Relaxed point defects in Na3IrCl6 (P-31c)

Each is one defect in a periodic cell, named by the atoms that it adds and removes. Nearby atoms may have rearranged, and its site needn't be the most stable one. Unless it was free, the lattice is the bulk crystal's, which may come from another functional.

One interstitial H atom (Cl36HIr6Na18, charge -1), loosely relaxed in r2SCAN:
61
Lattice="10.2276 5.9049 0 0 11.8098 0 0 0 11.9732" pbc="T T T"
Na 3.539 2.128 0.303
Cl 2.685 4.624 0.545
Na 6.802 7.914 0.516
Na 10.199 13.666 0.465
Cl 2.448 8.209 1.579
Cl 5.299 9.949 1.602
Cl 2.411 11.574 1.623
Cl 5.954 5.603 1.691
Cl 9.189 8.108 1.74
Cl 9.22 11.452 1.735
Cl 5.936 14.033 1.657
Cl 8.805 15.707 1.724
H 1.209 3.765 2.27
Na 3.325 5.825 2.81
Na 10.201 5.906 3.014
Ir 3.373 9.869 2.981
Ir 10.15 9.768 3.134
Na 6.822 11.755 3.099
Ir 6.846 15.716 3.07
Cl 4.249 8.12 4.323
Cl 4.872 4.012 4.373
Cl 1.066 5.483 4.439
Cl 1.454 9.903 4.371
Cl 4.38 11.463 4.404
Cl 0.75 2.144 4.534
Cl 7.844 5.511 4.491
Cl 7.675 14.006 4.477
Cl 8.059 10.008 4.705
Na 3.309 1.954 5.404
Na 0.017 7.812 5.455
Na 6.743 7.855 5.531
Na 3.378 9.784 6.458
Na 10.163 9.829 6.519
Na 6.742 15.693 6.572
Cl 5.307 13.454 7.366
Cl 2.573 3.606 7.528
Cl 2.29 12.068 7.54
Cl 9.15 12.193 7.528
Cl 9.331 15.526 7.528
Cl 1.908 7.761 7.628
Cl 8.681 7.756 7.629
Cl 5.718 6.218 7.673
Cl 5.834 9.512 7.682
Ir 3.471 13.657 8.84
Ir 10.159 13.797 8.935
Na 10.204 5.906 9.007
Ir 6.786 7.832 9.044
Na 6.853 11.738 8.973
Na 3.344 5.754 9.29
Cl 4.702 3.463 10.032
Cl 1.577 1.912 10.293
Cl 0.823 6.215 10.301
Cl 4.426 12.01 10.256
Cl 8.217 13.778 10.294
Cl 7.83 6.201 10.416
Cl 0.855 9.547 10.372
Cl 7.788 9.519 10.392
Cl 4.885 7.786 10.465
Na 3.352 9.845 11.505
Na 6.875 15.76 11.625
Na 0.179 3.898 11.816

One interstitial H atom (Cl36HIr6Na18, atomic moments summing to 0.9 μB), loosely relaxed in r2SCAN:
61
Lattice="10.2276 5.9049 0 0 11.8098 0 0 0 11.9732" pbc="T T T"
Na 3.516 13.774 0.325
Na 6.79 7.917 0.468
Na 10.198 13.671 0.472
Cl 2.441 4.318 0.993
Cl 9.357 8.043 1.634
Cl 2.463 8.178 1.6
Cl 5.312 9.932 1.609
Cl 9.115 11.326 1.624
Cl 2.399 11.534 1.636
Cl 5.926 14.064 1.642
Cl 5.945 5.62 1.656
Cl 8.798 15.719 1.694
H 1.197 4.07 2.329
Na 3.487 5.932 2.872
Ir 3.391 9.858 2.999
Ir 10.029 9.7 3.096
Na 0.013 11.697 3.065
Na 6.766 11.812 3.052
Ir 6.848 15.739 3.052
Cl 4.895 4.05 4.392
Cl 0.985 5.425 4.358
Cl 4.294 8.138 4.363
Cl 1.482 9.869 4.407
Cl 4.394 11.467 4.411
Cl 7.676 14.019 4.45
Cl 0.693 2.134 4.517
Cl 7.862 5.539 4.466
Cl 8.118 10.084 4.708
Na 3.338 1.982 5.407
Na 10.21 13.747 5.481
Na 6.762 7.847 5.578
Na 3.392 9.825 6.497
Na 10.2 9.784 6.648
Na 6.767 15.698 6.55
Cl 5.304 13.545 7.427
Cl 2.565 3.649 7.52
Cl 2.289 12.13 7.512
Cl 8.705 7.749 7.635
Cl 1.91 7.762 7.575
Cl 9.18 12.155 7.55
Cl 9.333 15.477 7.554
Cl 5.772 6.203 7.661
Cl 5.854 9.512 7.67
Ir 3.43 13.706 8.863
Ir 10.205 13.768 8.946
Ir 6.803 7.832 9.04
Na 6.816 11.769 8.964
Na 10.217 17.685 9.006
Na 3.401 5.85 9.061
Cl 4.525 3.549 10.167
Cl 4.385 12.033 10.248
Cl 1.525 1.914 10.292
Cl 0.959 6.21 10.327
Cl 8.271 13.726 10.323
Cl 7.852 6.215 10.425
Cl 4.885 7.776 10.443
Cl 0.893 9.535 10.361
Cl 7.758 9.54 10.389
Na 0.102 3.914 11.475
Na 3.367 9.831 11.507
Na 6.865 15.744 11.58
